Relaxed crystal structures

WCo7 (P-6m2), relaxed in r2SCAN:
{"group": "P-6m2", "cell": {"a": 5.03, "c": 4.048}, "sites": [["W", "1a", 0, 0, 0], ["Co", "1d", "1/3", "2/3", 0.5], ["Co", "3j", 0.4991, 0.5009, 0], ["Co", "3k", 0.8277, 0.1723, 0.5]]}

ThHf2Co9 (R-3m), relaxed in r2SCAN:
{"group": "R-3m", "cell": {"a": 4.898, "c": 23.923}, "sites": [["Th", "3a", 0, 0, 0], ["Hf", "6c", 0, 0, 0.1421], ["Co", "3b", 0, 0, 0.5], ["Co", "6c", 0, 0, 0.3289], ["Co", "18h", 0.167, 0.833, 0.2475]]}

Co9Si4B2 (I-42m), relaxed in r2SCAN:
{"group": "I-42m", "cell": {"a": 8.479, "c": 4.151}, "sites": [["Co", "2a", 0, 0, 0], ["Co", "16j", 0.0774, 0.2947, 0.2437], ["Si", "8i", 0.1553, 0.1553, 0.7068], ["B", "4c", 0, 0.5, 0]]}

Fe3Co4 (I4/mmm), relaxed in r2SCAN:
{"group": "I4/mmm", "cell": {"a": 2.829, "c": 19.811}, "sites": [["Fe", "2a", 0, 0, 0], ["Fe", "4e", 0, 0, 0.1439], ["Co", "4e", 0, 0, 0.2865], ["Co", "4e", 0, 0, 0.4288]]}

MnFe2Co3 (P-3m1), relaxed in r2SCAN:
{"group": "P-3m1", "cell": {"a": 4.021, "c": 4.926}, "sites": [["Mn", "1a", 0, 0, 0], ["Fe", "2d", "1/3", "2/3", 0.3306], ["Co", "1b", 0, 0, 0.5], ["Co", "2d", "1/3", "2/3", 0.8276]]}
